Relaxed crystal structures

Sr2Ag3Bi3S8 (R-3m), relaxed in r2SCAN:
{"group": "R-3m", "cell": {"a": 8.163, "c": 19.811}, "sites": [["Sr", "3a", 0, 0, 0], ["Sr", "3b", 0, 0, 0.5], ["Ag", "9e", 0.5, 0, 0], ["Bi", "9d", 0.5, 0, 0.5], ["S", "6c", 0, 0, 0.2511], ["S", "18h", 0.5013, 0.4987, 0.2488]]}

Ca2Ag3Bi3S8 (R-3m), relaxed in r2SCAN:
{"group": "R-3m", "cell": {"a": 8.035, "c": 19.396}, "sites": [["Ca", "3a", 0, 0, 0], ["Ca", "3b", 0, 0, 0.5], ["Ag", "9e", 0.5, 0, 0], ["Bi", "9d", 0.5, 0, 0.5], ["S", "6c", 0, 0, 0.2525], ["S", "18h", 0.4999, 0.5001, 0.2503]]}

Ca2AgBiS4 (Cmmm), relaxed in r2SCAN:
{"group": "Cmmm", "cell": {"a": 11.399, "b": 7.974, "c": 4.019}, "sites": [["Ag", "2a", 0, 0, 0], ["Bi", "2b", 0.5, 0, 0], ["Ca", "4f", 0.25, 0.25, 0.5], ["S", "4g", 0.2522, 0, 0], ["S", "4j", 0, 0.2476, 0.5]]}

NaAgBi2S4 (Imma), relaxed in r2SCAN:
{"group": "Imma", "cell": {"a": 7.992, "b": 8.097, "c": 11.386}, "sites": [["Ag", "4a", 0, 0, 0], ["Bi", "4b", 0, 0, 0.5], ["Na", "4c", 0.25, 0.25, 0.25], ["Bi", "4d", 0.25, 0.25, 0.75], ["S", "8h", 0, 0.9957, 0.2498], ["S", "8i", 0.2481, 0.25, 0.998]]}

AgSbS2 (Fd-3m), relaxed in r2SCAN:
{"group": "Fd-3m", "origin": 2, "cell": {"a": 11.092}, "sites": [["Ag", "16c", 0, 0, 0], ["Sb", "16d", 0.5, 0.5, 0.5], ["S", "32e", 0.2503, 0.2503, 0.2503]]}

Ca2AgBiS4 (P2/c), relaxed in r2SCAN:
{"group": "P2/c", "cell": {"a": 6.958, "b": 4.019, "c": 15.936, "beta": 124.93}, "sites": [["Ag", "2a", 0, 0, 0], ["Bi", "2e", 0, 0.9971, 0.25], ["Ca", "2f", 0.5, 0.5023, 0.25], ["Ca", "2b", 0.5, 0.5, 0], ["S", "4g", 0.5044, 0.0012, 0.1261], ["S", "4g", 0, 0.5145, 0.1235]]}

Ca2AgBiS4 (P21/m), relaxed in r2SCAN:
{"group": "P2_1/m", "cell": {"a": 8.029, "b": 4.025, "c": 11.309, "beta": 89.35}, "sites": [["Ag", "2e", 0.1261, 0.25, 0.1397], ["Bi", "2e", 0.6409, 0.25, 0.1189], ["Ca", "2e", 0.6292, 0.25, 0.6275], ["Ca", "2e", 0.1167, 0.25, 0.6308], ["S", "2e", 0.6211, 0.25, 0.8754], ["S", "2e", 0.1218, 0.25, 0.8834], ["S", "2e", 0.1274, 0.25, 0.3776], ["S", "2e", 0.6266, 0.25, 0.3734]]}

Ca2AgBiS4 (Fmmm), relaxed in r2SCAN:
{"group": "Fmmm", "cell": {"a": 16.007, "b": 7.986, "c": 11.438}, "sites": [["Ag", "8g", 0.1304, 0, 0], ["Bi", "8g", 0.3762, 0, 0], ["Ca", "8c", 0, 0.25, 0.25], ["Ca", "8f", 0.25, 0.25, 0.25], ["S", "8h", 0, 0.2499, 0], ["S", "8e", 0.25, 0.25, 0], ["S", "16n", 0.1247, 0, 0.2533]]}
